Relaxed point defects in TaSc4C4 (R-3m)

Each is one defect in a periodic cell, named by the atoms that it adds and removes. Nearby atoms may have rearranged, and its site needn't be the most stable one. Unless it was free, the lattice is the bulk crystal's, which may come from another functional.

O in place of one C atom (C35OSc36Ta9, net moment 0.6 μB), relaxed in r2SCAN:
81
Lattice="-3.2738 3.7802 13.7849 -8.1845 -4.7253 13.7849 -1.6369 -0.9451 27.5699" pbc="T T T"
Sc -4.918 -2.839 8.638
Sc -3.269 0.009 8.626
C -3.274 -1.89 9.691
C -1.639 0.943 9.71
Sc -6.549 -3.781 11.15
Sc -4.911 -0.945 11.143
Sc -1.638 -0.945 11.145
Sc -3.274 1.889 11.151
C -4.913 -2.837 12.564
C -3.275 0.004 12.566
Ta -8.182 -4.724 13.786
Ta -3.276 -1.891 13.785
Ta -1.634 0.938 13.776
C -6.557 -3.786 15.036
C -4.91 -0.945 15.02
C -1.634 -0.943 15.019
C -3.274 1.9 15.036
Sc -4.912 -2.836 16.408
Sc -3.273 0.004 16.408
O -8.183 -4.725 17.866
C -6.561 -1.925 17.881
C -3.272 -1.889 17.872
C -4.886 0.977 17.879
Sc -6.558 -3.786 18.92
Sc -4.903 -0.944 18.935
Sc -1.639 -0.946 18.931
Sc -3.274 1.899 18.932
Sc -8.191 -4.729 22.404
Sc -9.824 -1.9 22.415
Sc -6.551 -1.898 22.415
Sc -3.274 -1.89 22.413
Sc -4.901 0.945 22.411
C -6.553 -3.783 23.49
C -8.185 -0.949 23.484
C -4.913 -0.948 23.482
C -1.638 -0.946 23.481
C -3.277 1.889 23.495
Sc -8.186 -2.838 24.934
Sc -4.912 -2.836 24.933
Sc -6.547 0 24.928
Sc -3.275 0 24.936
C -9.821 -1.89 26.348
C -3.277 -1.892 26.348
C -8.187 -4.727 26.354
C -6.549 -1.891 26.352
C -4.908 0.942 26.351
Ta -6.546 -3.779 27.564
Ta -8.178 -0.946 27.561
Ta -4.914 -0.943 27.561
Ta -3.278 1.896 27.561
C -8.183 -2.833 28.813
C -4.91 -2.835 28.813
C -6.547 0.001 28.805
C -3.265 -0.005 28.821
Sc -8.179 -4.722 30.193
Sc -9.793 -1.907 30.162
Sc -6.545 -1.893 30.194
Sc -3.301 -1.906 30.162
Sc -4.907 0.944 30.193
C -6.542 -3.777 31.674
C -9.841 -3.749 31.664
C -8.221 -0.939 31.666
C -4.871 -0.94 31.664
Sc -8.183 -2.833 32.737
Sc -4.902 -2.83 32.747
Sc -6.542 0.006 32.72
Sc -3.266 -0.004 32.717
Sc -9.832 -3.777 36.2
Sc -8.193 -0.944 36.2
C -8.188 -2.834 37.269
C -6.551 -0.001 37.267
Sc -9.825 -1.89 38.719
C -9.821 -3.78 40.133
C -8.186 -0.946 40.137
Ta -8.182 -2.83 41.346
Ta -6.548 -0.004 41.345
C -9.819 -1.89 42.598
Sc -9.821 -3.747 43.947
Sc -8.186 -0.941 43.979
C -11.441 -2.868 45.449
Sc -9.819 -1.89 46.522
